Relaxed point defects in Nb9PO25 (C2)

Each is one defect in a periodic cell, named by the atoms that it adds and removes. Nearby atoms may have rearranged, and its site needn't be the most stable one. Unless it was free, the lattice is the bulk crystal's, which may come from another functional.

One O vacancy (Nb27O74P3, charge +2), loosely relaxed in r2SCAN:
104
Lattice="0 -11.5001 0 0.0005 -5.75 11.0685 -11.0697 -5.75 -0.0003" pbc="T T T"
Nb -0.041 -7.483 0.024
O -10.994 -15.26 0.123
O -11.017 -7.583 0.146
Nb -0.031 -3.656 0.061
O -4.421 -11.432 0.445
O -8.999 -5.712 0.446
O -4.377 -7.581 0.515
O -4.358 -3.771 0.519
O -9.203 -13.366 0.704
O -9.21 -9.565 0.732
Nb -7.454 -13.388 1.192
Nb -7.442 -9.569 1.189
O -7.012 -15.352 1.444
O -7.035 -11.473 1.539
O -7.009 -7.596 1.454
Nb -7.569 -5.732 1.603
O -0.521 -11.468 1.92
O -0.726 -7.581 1.876
O -0.769 -3.886 1.872
O -5.411 -13.398 2.21
O -5.405 -9.547 2.192
O -5.458 -5.719 2.199
Nb -4.873 -11.525 2.316
Nb -4.886 -7.693 2.412
Nb -4.896 -3.841 2.41
O -3.173 -11.54 2.944
O -3.205 -7.689 3.033
O -3.224 -3.89 3.052
O -8.024 -13.453 3.209
O -8.017 -9.468 3.213
O -8.288 -17.229 3.274
Nb -1.212 -11.512 3.612
Nb -1.194 -7.678 3.655
Nb -1.216 -3.848 3.661
O -1.541 -13.44 4.04
O -1.525 -9.604 4.041
O -1.547 -5.772 4.082
O -5.773 -11.352 4.156
O -5.772 -7.524 4.244
O -5.786 -15.225 4.258
O -10.539 -13.464 4.404
O -10.543 -9.649 4.381
O -10.607 -17.319 4.529
Nb -8.635 -13.391 4.901
Nb -8.658 -9.558 4.891
Nb -8.785 -17.229 5.137
O -4.249 -9.652 5.197
O -4.268 -13.558 5.278
O -4.288 -5.865 5.343
O -8.793 -11.516 5.422
P -5.511 -10.474 5.363
O -8.848 -15.336 5.472
P -5.537 -14.384 5.516
O -8.847 -7.705 5.482
P -5.56 -6.703 5.522
O -2.253 -11.516 5.637
O -6.829 -17.35 5.7
O -2.23 -15.353 5.664
O -6.766 -9.694 5.731
O -2.227 -7.691 5.661
O -6.778 -13.509 5.757
Nb -2.414 -5.731 6.145
Nb -2.434 -13.381 6.161
Nb -2.394 -9.572 6.167
O -5.232 -11.402 6.605
O -0.538 -13.494 6.708
O -0.527 -9.623 6.729
O -0.487 -5.808 6.674
O -5.323 -15.208 6.793
O -5.375 -7.557 6.78
O -9.486 -9.619 7.045
O -9.561 -17.268 7.085
O -9.469 -13.418 7.053
Nb -9.856 -11.513 7.436
Nb -9.9 -19.237 7.486
Nb -9.872 -15.289 7.508
O -3.085 -13.286 7.842
O -3.114 -9.623 7.822
O -2.987 -5.713 7.86
O -7.878 -19.152 8.076
O -7.862 -15.412 8.053
O -7.791 -11.494 8.204
Nb -5.999 -11.5 8.341
Nb -6.167 -15.357 8.65
Nb -6.185 -19.168 8.661
O -5.639 -17.224 8.819
O -5.706 -13.351 8.877
O -5.725 -9.602 8.883
O -10.386 -19.258 9.238
O -10.361 -15.19 9.249
O -10.407 -11.486 9.189
O -4.031 -15.295 9.506
O -4.024 -7.647 9.503
O -4.198 -11.463 9.573
Nb -3.573 -17.23 9.82
Nb -3.655 -13.4 9.861
Nb -3.633 -9.552 9.86
O -1.873 -13.368 10.336
O -1.853 -9.569 10.313
O -1.832 -17.207 10.417
O -6.675 -15.274 10.547
O -6.654 -19.101 10.557
O -10.974 -17.169 11.007
Nb -10.997 -22.823 11.058

One Nb vacancy (Nb26O75P3, charge -5), loosely relaxed in r2SCAN:
104
Lattice="0 -11.5001 0 0.0005 -5.75 11.0685 -11.0697 -5.75 -0.0003" pbc="T T T"
Nb -11.004 -17.16 0.097
O -0.151 -9.55 0.119
O -0.183 -1.887 0.108
O -9.127 -5.75 0.434
O -4.446 -11.418 0.504
O -4.356 -7.58 0.539
O -4.349 -3.773 0.498
O -9.202 -13.432 0.679
O -9.195 -9.524 0.665
Nb -7.436 -13.387 1.207
Nb -7.444 -9.553 1.233
O -6.994 -15.27 1.534
O -7.043 -11.462 1.546
O -6.993 -7.658 1.55
Nb -7.57 -5.717 1.554
O -0.711 -7.566 1.789
O -0.678 -3.91 1.798
O -0.41 -11.493 1.992
O -5.391 -13.379 2.226
O -5.4 -9.546 2.25
O -5.448 -5.707 2.262
Nb -4.867 -11.5 2.426
Nb -4.913 -3.831 2.386
Nb -4.96 -7.665 2.486
O -3.179 -11.508 2.973
O -3.24 -7.672 3.015
O -3.215 -3.858 2.983
O -8.343 -17.196 3.112
O -8.038 -13.383 3.195
O -8.054 -9.537 3.198
Nb -1.199 -7.652 3.53
Nb -1.179 -3.849 3.526
Nb -1.04 -11.507 3.764
O -1.534 -13.459 4.012
O -1.545 -9.555 4.022
O -1.586 -5.755 3.999
O -5.714 -15.219 4.262
O -10.562 -13.383 4.322
O -5.745 -11.386 4.276
O -5.749 -7.495 4.307
O -10.553 -9.674 4.356
O -10.672 -17.275 4.749
Nb -8.677 -13.418 4.907
Nb -8.67 -9.563 4.929
O -4.276 -13.511 5.27
O -4.287 -9.706 5.302
O -4.237 -5.879 5.34
O -8.926 -15.268 5.446
O -8.808 -11.526 5.429
P -5.527 -14.372 5.524
O -8.858 -7.769 5.509
O -2.249 -15.34 5.638
P -5.544 -10.564 5.565
O -2.236 -7.672 5.631
P -5.586 -6.62 5.601
O -6.784 -13.538 5.731
O -2.269 -11.513 5.652
O -6.786 -9.686 5.736
O -6.746 -17.277 5.892
Nb -2.433 -13.397 6.131
Nb -2.429 -9.523 6.108
Nb -2.398 -5.706 6.146
O -0.514 -5.814 6.598
O -0.532 -13.48 6.68
O -0.548 -9.63 6.692
O -5.258 -15.165 6.803
O -5.34 -11.383 6.818
O -5.271 -7.571 6.806
O -9.519 -13.392 7.011
O -9.536 -9.663 7.022
Nb -9.813 -19.147 7.23
Nb -9.794 -15.423 7.151
O -9.622 -17.277 7.531
Nb -9.876 -11.535 7.472
O -3.037 -13.391 7.824
O -3.042 -9.5 7.813
O -2.969 -5.697 7.876
O -7.849 -15.287 8.042
O -7.85 -19.26 8.072
O -7.923 -11.522 8.149
Nb -6.15 -19.166 8.621
Nb -6.168 -15.327 8.652
O -5.645 -17.208 8.826
Nb -6.229 -11.491 8.836
O -5.631 -9.528 8.843
O -5.638 -13.399 8.865
O -10.32 -19.445 9.142
O -10.308 -15.027 9.103
O -10.55 -11.515 9.181
O -4.018 -15.295 9.533
O -4.018 -11.462 9.491
O -4.009 -7.629 9.535
Nb -3.617 -9.562 9.821
Nb -3.61 -17.217 9.872
Nb -3.656 -13.383 9.882
O -1.862 -13.357 10.291
O -1.847 -9.631 10.278
O -1.907 -17.225 10.48
O -6.658 -19.067 10.559
O -6.668 -15.296 10.56
O -6.596 -11.419 10.595
Nb -10.974 -15.204 10.816
Nb -10.998 -19.097 10.853
O -11.005 -17.215 10.887

One Nb vacancy (Nb26O75P3, charge -4, atomic moments summing to 0.9 μB), loosely relaxed in r2SCAN:
104
Lattice="0 -11.5001 0 0.0005 -5.75 11.0685 -11.0697 -5.75 -0.0003" pbc="T T T"
Nb -11.023 -17.144 0.111
O -0.169 -9.541 0.12
O -0.195 -1.879 0.117
O -4.431 -11.41 0.499
O -4.348 -7.591 0.478
O -9.156 -5.735 0.542
O -4.353 -3.764 0.486
O -9.204 -13.432 0.702
O -9.201 -9.525 0.675
Nb -7.453 -13.39 1.271
Nb -7.464 -9.553 1.274
O -6.988 -15.268 1.531
O -6.996 -7.657 1.546
O -7.044 -11.461 1.555
Nb -7.562 -5.717 1.586
O -0.711 -7.558 1.785
O -0.672 -3.917 1.801
O -0.465 -11.491 1.986
O -5.386 -13.374 2.229
O -5.396 -9.543 2.244
O -5.414 -5.711 2.246
Nb -4.904 -7.663 2.333
Nb -4.864 -11.494 2.428
Nb -4.897 -3.825 2.371
O -3.18 -11.51 2.978
O -3.234 -7.681 3.004
O -3.207 -3.847 2.983
O -8.167 -17.186 3.222
O -8.04 -13.386 3.216
O -8.054 -9.536 3.215
Nb -1.197 -7.656 3.526
Nb -1.172 -3.856 3.529
Nb -1.043 -11.505 3.771
O -1.541 -13.461 4.028
O -1.545 -9.555 4.03
O -1.571 -5.76 4.002
O -5.738 -15.224 4.24
O -5.786 -7.53 4.247
O -10.563 -13.394 4.328
O -5.723 -11.382 4.286
O -10.551 -9.663 4.366
O -10.648 -17.286 4.718
Nb -8.691 -13.422 4.937
Nb -8.67 -9.562 4.953
O -4.294 -13.561 5.315
O -4.3 -9.676 5.33
O -4.218 -5.889 5.253
O -8.816 -11.526 5.444
O -8.923 -15.271 5.477
P -5.56 -14.409 5.524
O -8.849 -7.766 5.532
P -5.495 -6.692 5.487
O -2.247 -15.353 5.63
O -2.279 -11.515 5.641
P -5.542 -10.562 5.58
O -2.239 -7.67 5.63
O -6.759 -17.311 5.66
O -6.793 -13.542 5.733
O -6.79 -9.691 5.75
Nb -2.43 -13.406 6.092
Nb -2.429 -9.524 6.106
Nb -2.354 -5.714 6.156
O -0.511 -5.81 6.644
O -0.544 -13.488 6.682
O -0.555 -9.638 6.696
O -5.352 -15.273 6.771
O -5.332 -11.385 6.828
O -5.354 -7.471 6.791
O -9.522 -13.388 7.019
O -9.537 -9.661 7.032
Nb -9.83 -19.148 7.247
Nb -9.809 -15.417 7.185
O -9.636 -17.278 7.524
Nb -9.844 -11.531 7.504
O -3.034 -13.396 7.801
O -3.043 -9.487 7.812
O -3.016 -5.7 7.846
O -7.861 -19.228 8.086
O -7.864 -15.308 8.065
O -7.906 -11.516 8.147
Nb -6.188 -19.148 8.713
Nb -6.191 -15.309 8.708
O -5.665 -17.199 8.832
O -5.635 -13.393 8.831
O -5.636 -9.513 8.831
Nb -6.219 -11.48 8.851
O -10.314 -15.006 9.114
O -10.311 -19.452 9.153
O -10.492 -11.515 9.218
O -4.018 -15.288 9.51
O -4.016 -11.457 9.483
O -4.019 -7.621 9.526
Nb -3.609 -13.381 9.787
Nb -3.61 -9.55 9.81
Nb -3.615 -17.213 9.865
O -1.849 -13.353 10.272
O -1.849 -9.624 10.281
O -1.897 -17.22 10.431
O -6.672 -19.065 10.586
O -6.666 -15.286 10.588
O -6.6 -11.425 10.609
Nb -10.98 -15.189 10.832
Nb -10.982 -19.084 10.865
O -11.009 -17.21 10.874

One P vacancy (Nb27O75P2, charge -5), loosely relaxed in r2SCAN:
104
Lattice="0 -11.5001 0 0.0005 -5.75 11.0685 -11.0697 -5.75 -0.0003" pbc="T T T"
Nb 0.001 -11.348 0.001
Nb -0.001 -7.515 0.002
Nb 0 -3.677 -0.001
O -4.396 -11.458 0.535
O -4.346 -7.585 0.543
O -4.379 -3.806 0.477
O -9.212 -13.375 0.735
O -9.206 -9.545 0.709
O -9.21 -5.722 0.691
Nb -7.385 -5.72 1.112
Nb -7.405 -13.388 1.19
Nb -7.457 -9.546 1.3
O -7.041 -15.297 1.513
O -7.036 -11.467 1.53
O -6.995 -7.631 1.518
O -0.712 -11.493 1.859
O -0.734 -7.654 1.857
O -0.689 -3.809 1.858
O -5.427 -13.405 2.166
O -5.384 -9.523 2.201
O -5.424 -5.71 2.22
Nb -4.874 -3.805 2.351
Nb -4.916 -7.662 2.457
Nb -5.051 -11.473 2.691
O -3.209 -7.64 3.023
O -3.208 -3.82 3.006
O -3.219 -11.572 3.121
O -8.064 -17.247 3.208
O -8.045 -13.427 3.21
O -7.949 -9.497 3.221
Nb -1.297 -11.523 3.611
Nb -1.189 -7.68 3.665
Nb -1.11 -3.848 3.682
O -1.529 -9.599 4.029
O -1.513 -5.769 4.027
O -1.517 -13.436 4.074
O -6.038 -11.507 4.132
O -5.769 -15.222 4.263
O -10.525 -13.481 4.344
O -5.786 -7.512 4.281
O -10.591 -17.263 4.376
O -10.536 -9.611 4.401
Nb -8.716 -17.26 4.875
Nb -8.611 -13.402 4.917
O -4.127 -9.562 5.022
Nb -8.38 -9.592 5.053
O -4.28 -13.557 5.285
O -4.262 -5.845 5.298
O -8.849 -15.355 5.423
O -8.865 -11.542 5.385
O -8.903 -7.659 5.429
P -5.535 -14.41 5.535
P -5.534 -6.657 5.533
O -2.219 -15.356 5.644
O -2.166 -7.661 5.639
O -2.2 -11.543 5.682
O -6.805 -17.344 5.768
O -6.787 -13.554 5.787
O -6.939 -9.556 6.043
Nb -2.688 -9.592 6.014
Nb -2.456 -13.403 6.152
Nb -2.352 -5.759 6.193
O -0.544 -13.486 6.727
O -0.533 -9.611 6.663
O -0.477 -5.766 6.69
O -5.301 -15.223 6.806
O -5.282 -7.51 6.787
O -5.03 -11.506 6.936
O -9.557 -17.268 7.04
O -9.55 -13.435 6.994
O -9.538 -9.597 7.039
Nb -9.88 -19.176 7.406
Nb -9.958 -15.345 7.384
Nb -9.77 -11.519 7.457
O -3.118 -9.498 7.846
O -3.023 -13.426 7.858
O -7.848 -11.573 7.947
O -3.005 -5.744 7.859
O -7.86 -19.142 8.045
O -7.861 -15.326 8.061
Nb -6.016 -11.476 8.378
Nb -6.153 -19.165 8.61
Nb -6.195 -15.309 8.716
O -5.645 -17.212 8.849
O -5.641 -13.407 8.902
O -5.684 -9.524 8.866
O -10.333 -19.15 9.212
O -10.381 -15.311 9.207
O -10.355 -11.487 9.207
O -4.032 -11.467 9.537
O -4.073 -7.631 9.548
O -4.027 -15.297 9.556
Nb -3.612 -9.545 9.767
Nb -3.664 -13.387 9.878
Nb -3.682 -17.219 9.956
O -1.858 -13.375 10.334
O -1.858 -17.223 10.375
O -1.863 -9.54 10.359
O -6.724 -19.086 10.525
O -6.671 -11.456 10.534
O -6.69 -15.304 10.591
O 0 -15.26 11.061
O -11.066 -13.344 11.061
O -0.002 -11.431 11.064

One P vacancy (Nb27O75P2, charge -4, atomic moments summing to 0.8 μB), loosely relaxed in r2SCAN:
104
Lattice="0 -11.5001 0 0.0005 -5.75 11.0685 -11.0697 -5.75 -0.0003" pbc="T T T"
Nb -11.05 -13.266 0.022
Nb -11.067 -9.429 0.004
O -4.393 -11.438 0.527
O -4.374 -7.554 0.524
O -4.358 -3.825 0.473
O -9.209 -5.701 0.69
O -9.211 -13.377 0.76
O -9.212 -9.553 0.76
Nb -7.392 -13.382 1.2
Nb -7.401 -5.713 1.15
Nb -7.453 -9.539 1.306
O -7.031 -15.295 1.506
O -7.024 -11.457 1.525
O -7.015 -7.622 1.548
O -0.703 -11.487 1.85
O -0.729 -7.664 1.854
O -0.684 -3.804 1.856
O -5.411 -13.401 2.149
O -5.378 -9.514 2.191
O -5.423 -5.703 2.239
Nb -4.905 -7.653 2.446
Nb -4.848 -3.801 2.355
Nb -5.041 -11.465 2.683
O -3.201 -7.636 3.018
O -3.185 -3.816 3.007
O -3.204 -11.589 3.115
O -8.063 -17.229 3.21
O -8.027 -13.428 3.223
O -7.908 -9.528 3.268
Nb -1.301 -11.524 3.602
Nb -1.176 -7.673 3.668
Nb -1.068 -3.849 3.69
O -1.492 -9.602 4.031
O -1.502 -5.763 4.025
O -1.494 -13.443 4.078
O -6.026 -11.525 4.121
O -5.738 -15.197 4.268
O -10.514 -13.457 4.344
O -5.818 -7.544 4.277
O -10.582 -17.318 4.377
O -10.477 -9.631 4.386
Nb -8.728 -17.275 4.878
Nb -8.599 -13.419 4.928
O -4.097 -9.567 4.99
Nb -8.316 -9.618 5.092
O -4.277 -13.518 5.324
O -4.293 -5.869 5.268
O -8.861 -15.364 5.416
O -8.854 -11.554 5.427
P -5.519 -14.395 5.547
O -8.82 -7.698 5.45
P -5.569 -6.68 5.52
O -2.226 -15.36 5.629
O -2.164 -7.65 5.629
O -2.195 -11.54 5.683
O -6.812 -17.334 5.762
O -6.782 -13.556 5.809
Nb -2.676 -9.581 6.01
Nb -2.422 -13.4 6.149
O -6.867 -9.745 6.118
Nb -2.437 -5.751 6.155
O -0.529 -13.52 6.725
O -0.54 -9.614 6.69
O -0.53 -5.762 6.687
O -5.282 -15.223 6.811
O -5.31 -7.523 6.78
O -5.159 -11.365 6.868
O -9.559 -17.286 7.025
O -9.553 -13.441 7.004
O -9.52 -9.617 7.04
Nb -9.865 -19.194 7.42
Nb -9.958 -15.36 7.394
Nb -9.877 -11.531 7.418
O -3.03 -13.378 7.846
O -3.162 -9.489 7.824
O -3.045 -5.736 7.834
O -7.852 -19.156 8.049
O -7.851 -15.344 8.035
O -7.888 -11.58 8.041
Nb -6.143 -11.463 8.496
Nb -6.15 -19.159 8.621
Nb -6.198 -15.309 8.706
O -5.655 -13.358 8.828
O -5.657 -17.201 8.854
O -5.724 -9.529 8.916
O -10.318 -19.149 9.213
O -10.335 -15.326 9.22
O -10.365 -11.491 9.191
O -4.04 -15.271 9.543
O -4.051 -11.457 9.485
O -4.081 -7.626 9.545
Nb -3.607 -9.541 9.762
Nb -3.686 -17.205 9.949
Nb -3.645 -13.367 9.87
O -1.863 -13.362 10.344
O -1.852 -9.536 10.33
O -1.864 -17.226 10.359
O -6.735 -19.065 10.529
O -6.668 -11.473 10.549
O -6.71 -15.244 10.58
O -0.016 -15.26 10.989
O -11.054 -13.346 11.008
O -0.01 -11.434 11.017
Nb -0.007 -17.098 11.062

One interstitial Nb atom (Nb28O75P3, charge +5), loosely relaxed in r2SCAN:
106
Lattice="0 -11.5001 0 0.0005 -5.75 11.0685 -11.0697 -5.75 -0.0003" pbc="T T T"
O -0.325 -5.78 0.048
O -0.106 -9.597 0.105
O -0.244 -1.863 0.199
O -4.517 -7.48 0.414
O -4.397 -3.809 0.524
O -9.269 -9.627 0.648
O -9.239 -13.296 0.766
O -3.819 -10.732 0.76
O -9.195 -5.778 0.763
Nb -2.114 -9.619 0.986
Nb -7.377 -13.378 1.201
Nb -7.493 -9.568 1.186
Nb -7.35 -5.7 1.221
O -6.951 -11.442 1.403
O -7.012 -15.279 1.564
O -6.948 -7.627 1.567
O -0.807 -8.032 1.849
O -1.041 -11.055 1.853
O -0.685 -3.896 1.886
O -5.347 -13.316 2.069
O -5.606 -9.557 2.301
Nb -4.958 -7.752 2.317
O -5.383 -5.721 2.255
O -3.168 -8.505 2.355
Nb -4.888 -3.834 2.432
Nb -4.883 -11.468 2.455
O -3.212 -3.839 3.049
O -8.175 -9.502 3.145
O -8.024 -17.202 3.191
O -7.979 -13.313 3.21
O -3.256 -11.619 3.183
Nb -1.202 -3.894 3.629
Nb -1.135 -7.733 3.707
Nb -1.22 -11.551 3.76
O -1.503 -13.466 4.04
O -1.667 -5.842 3.981
O -1.508 -9.617 4.147
O -10.512 -17.344 4.23
O -5.782 -11.408 4.241
O -5.74 -15.126 4.269
O -10.512 -13.392 4.313
O -5.364 -7.53 4.258
O -10.595 -9.76 4.452
Nb -8.619 -17.217 4.882
Nb -8.544 -13.395 4.915
Nb -8.685 -9.546 4.868
O -4.251 -9.761 5.27
O -8.85 -15.345 5.373
O -4.247 -13.524 5.447
O -8.795 -11.522 5.445
O -8.885 -7.685 5.402
O -4.246 -5.726 5.444
P -5.557 -10.52 5.49
O -2.308 -7.684 5.541
P -5.43 -6.686 5.543
O -6.762 -17.454 5.632
P -5.519 -14.366 5.579
O -6.785 -9.62 5.632
O -2.205 -15.378 5.672
O -2.157 -11.534 5.676
O -6.771 -13.495 5.802
Nb -2.364 -5.73 6.137
Nb -2.383 -13.416 6.192
Nb -2.457 -9.536 6.192
O -0.476 -13.531 6.622
O -0.498 -5.871 6.65
O -0.567 -9.59 6.718
O -5.376 -15.248 6.815
O -5.397 -11.335 6.774
O -5.263 -7.521 6.815
O -9.595 -17.259 6.974
O -9.514 -13.449 6.983
O -9.52 -9.61 7.04
Nb -9.82 -11.517 7.349
Nb -9.862 -19.167 7.39
Nb -9.9 -15.333 7.432
O -3.101 -9.366 7.859
O -2.917 -5.767 7.929
O -7.87 -19.143 8.015
O -7.91 -15.414 8.032
O -2.817 -13.338 7.953
O -7.889 -11.526 8.095
Nb -6.19 -19.141 8.626
Nb -6.181 -11.446 8.629
Nb -6.231 -15.324 8.665
O -5.63 -13.338 8.798
O -5.651 -9.498 8.842
O -5.667 -17.198 8.942
O -10.453 -19.169 9.198
O -10.397 -15.297 9.227
O -10.371 -11.595 9.184
O -4.127 -15.268 9.43
O -4.003 -11.421 9.463
Nb -3.6 -17.142 9.715
Nb -3.755 -13.326 9.769
O -4.071 -7.511 9.757
Nb -3.663 -9.498 9.882
O -1.888 -9.515 10.309
O -1.855 -16.866 10.43
O -6.772 -19.146 10.524
O -6.727 -15.129 10.54
O -6.672 -11.399 10.558
O -2.076 -13.932 10.672
Nb -10.939 -19.079 11.046
Nb -10.89 -11.552 10.976
Nb -0.055 -9.544 11.056

One interstitial Nb atom (Nb28O75P3, charge +4, atomic moments summing to 0.9 μB), loosely relaxed in r2SCAN:
106
Lattice="0 -11.5001 0 0.0005 -5.75 11.0685 -11.0697 -5.75 -0.0003" pbc="T T T"
O -0.347 -5.77 0
O -0.103 -9.588 0.115
O -0.231 -1.875 0.245
O -4.525 -7.516 0.408
O -4.377 -3.828 0.523
O -9.267 -9.621 0.651
O -9.254 -13.25 0.782
O -3.864 -10.762 0.751
O -9.195 -5.775 0.772
Nb -2.106 -9.605 0.965
Nb -7.39 -13.375 1.19
Nb -7.485 -9.565 1.178
Nb -7.362 -5.706 1.223
O -6.942 -11.443 1.382
O -7.02 -15.278 1.571
O -6.961 -7.629 1.564
O -0.802 -7.977 1.837
O -1.002 -11.119 1.866
O -0.686 -3.939 1.89
O -5.353 -13.321 2.055
O -5.605 -9.554 2.301
Nb -4.944 -7.748 2.331
O -5.369 -5.724 2.256
Nb -4.881 -11.478 2.445
O -3.168 -8.46 2.411
Nb -4.89 -3.842 2.425
O -8.179 -9.53 3.148
O -3.218 -3.812 3.055
O -7.992 -17.213 3.206
O -7.976 -13.298 3.213
O -3.258 -11.611 3.185
Nb -1.208 -3.908 3.635
Nb -1.193 -11.559 3.727
Nb -1.156 -7.73 3.682
O -1.504 -13.48 4.042
O -1.683 -5.846 3.971
O -1.489 -9.625 4.145
O -10.49 -17.376 4.232
O -5.782 -11.406 4.241
O -5.75 -15.125 4.259
O -10.529 -13.376 4.309
O -5.422 -7.543 4.262
O -10.598 -9.764 4.461
Nb -8.619 -17.222 4.885
Nb -8.575 -13.394 4.903
Nb -8.687 -9.557 4.871
O -4.255 -9.756 5.275
O -8.866 -15.346 5.364
O -4.257 -13.515 5.425
O -8.873 -7.697 5.408
O -4.249 -5.73 5.402
O -8.8 -11.525 5.46
P -5.559 -10.526 5.49
O -2.312 -7.687 5.544
P -5.437 -6.677 5.535
P -5.53 -14.359 5.567
O -6.79 -9.629 5.642
O -6.766 -17.432 5.659
O -2.209 -15.388 5.688
O -2.156 -11.535 5.676
O -6.786 -13.502 5.796
Nb -2.39 -13.417 6.171
Nb -2.451 -9.547 6.178
Nb -2.384 -5.741 6.176
O -0.467 -13.523 6.611
O -0.557 -9.579 6.73
O -0.496 -5.874 6.654
O -5.364 -15.241 6.804
O -5.39 -11.34 6.775
O -5.252 -7.508 6.812
O -9.583 -17.259 6.98
O -9.508 -13.45 6.99
O -9.526 -9.618 7.053
Nb -9.863 -19.179 7.385
Nb -9.895 -15.341 7.437
Nb -9.829 -11.531 7.372
O -3.092 -9.366 7.848
O -2.821 -13.338 7.928
O -2.948 -5.77 7.938
O -7.857 -19.145 7.999
O -7.895 -15.391 8.023
O -7.882 -11.515 8.105
Nb -6.18 -19.129 8.617
Nb -6.172 -11.447 8.638
Nb -6.214 -15.315 8.656
O -5.622 -13.329 8.786
O -5.638 -9.491 8.834
O -5.686 -17.189 8.931
O -10.433 -19.174 9.196
O -10.377 -15.294 9.235
O -10.373 -11.637 9.207
O -4.115 -15.26 9.427
O -3.99 -11.412 9.466
Nb -3.606 -17.129 9.797
Nb -3.716 -13.322 9.781
O -4.097 -7.502 9.774
Nb -3.659 -9.486 9.873
O -1.875 -9.447 10.282
O -1.836 -16.909 10.433
O -6.805 -19.17 10.514
O -6.73 -15.119 10.535
O -2.039 -13.848 10.633
O -6.663 -11.394 10.565
Nb -10.955 -19.077 11.036
Nb -10.918 -11.565 11.003
Nb -0.054 -9.563 11.06

One interstitial P atom (Nb27O75P4, charge +5), loosely relaxed in r2SCAN:
106
Lattice="0 -11.5001 0 0.0005 -5.75 11.0685 -11.0697 -5.75 -0.0003" pbc="T T T"
Nb -11.044 -13.363 0.076
O -10.914 -15.32 0.398
O -10.85 -11.435 0.455
O -4.459 -11.441 0.465
O -4.334 -7.594 0.549
O -4.448 -3.723 0.47
O -9.148 -13.431 0.648
O -9.339 -8.851 0.933
O -9.346 -6.443 0.949
Nb -7.401 -13.401 1.192
Nb -7.403 -9.537 1.252
P -10.433 -7.651 1.279
Nb -7.401 -5.757 1.255
O -7.054 -15.323 1.543
O -7.081 -11.444 1.533
O -6.949 -7.631 1.575
O -0.355 -12.189 1.887
O -0.775 -7.631 1.877
O -0.329 -3.089 1.927
O -5.378 -13.384 2.236
O -5.48 -9.562 2.174
O -5.465 -5.71 2.164
Nb -4.858 -11.519 2.407
Nb -4.882 -7.683 2.431
Nb -4.857 -3.838 2.412
O -3.095 -11.475 2.803
O -3.088 -3.899 2.793
O -3.221 -7.717 3.095
O -8.107 -17.174 3.209
O -8.034 -13.349 3.195
O -8.119 -9.546 3.21
Nb -1.179 -11.523 3.691
Nb -1.194 -7.654 3.662
Nb -1.178 -3.789 3.691
O -1.485 -9.621 3.985
O -1.503 -5.72 3.997
O -1.601 -13.418 4.09
O -5.641 -15.229 4.265
O -5.656 -11.386 4.262
O -5.767 -7.528 4.266
O -10.555 -17.31 4.398
O -10.539 -13.467 4.398
O -10.565 -9.619 4.414
Nb -8.606 -17.227 4.935
Nb -8.64 -13.372 4.874
Nb -8.61 -9.53 4.937
O -4.255 -13.506 5.341
O -4.258 -5.868 5.322
O -8.863 -15.339 5.437
O -8.862 -11.502 5.445
O -4.255 -9.682 5.351
O -8.829 -7.668 5.425
P -5.51 -14.365 5.533
P -5.505 -10.55 5.54
P -5.53 -6.702 5.534
O -2.196 -15.33 5.578
O -2.186 -11.497 5.58
O -6.774 -17.321 5.744
O -6.79 -13.543 5.702
O -6.773 -9.706 5.717
O -2.198 -7.666 5.665
Nb -2.424 -13.365 6.189
Nb -2.425 -9.531 6.171
Nb -2.435 -5.703 6.158
O -0.529 -13.476 6.701
O -0.509 -9.651 6.688
O -0.519 -5.785 6.707
O -5.319 -15.195 6.811
O -5.331 -11.387 6.811
O -5.341 -7.542 6.799
O -9.529 -17.278 7.003
O -9.532 -9.564 7.015
O -9.569 -13.42 7.067
Nb -9.849 -15.33 7.326
Nb -9.859 -11.471 7.351
Nb -9.895 -19.15 7.474
O -2.987 -17.132 7.864
O -3.032 -13.332 7.882
O -2.964 -9.569 7.882
O -7.876 -15.346 8.014
O -7.878 -11.548 8.013
O -7.892 -19.201 8.082
Nb -6.198 -19.168 8.648
Nb -6.202 -15.307 8.636
Nb -6.207 -11.528 8.644
O -5.649 -17.197 8.84
O -5.651 -9.557 8.848
O -5.703 -13.381 8.907
O -10.307 -15.554 9.215
O -10.293 -11.272 9.237
O -10.419 -19.101 9.267
O -3.992 -7.625 9.491
O -4.099 -15.263 9.555
O -4.119 -11.482 9.568
Nb -3.756 -17.204 9.824
Nb -3.755 -9.571 9.831
Nb -3.606 -13.386 9.89
O -1.906 -17.024 10.419
O -1.801 -13.378 10.387
O -1.906 -9.806 10.435
O -6.904 -15.296 10.544
O -6.924 -11.394 10.542
O -6.605 -19.082 10.558
Nb -0.107 -9.757 10.838
Nb -0.116 -17.022 10.863
O -0.05 -7.658 10.908
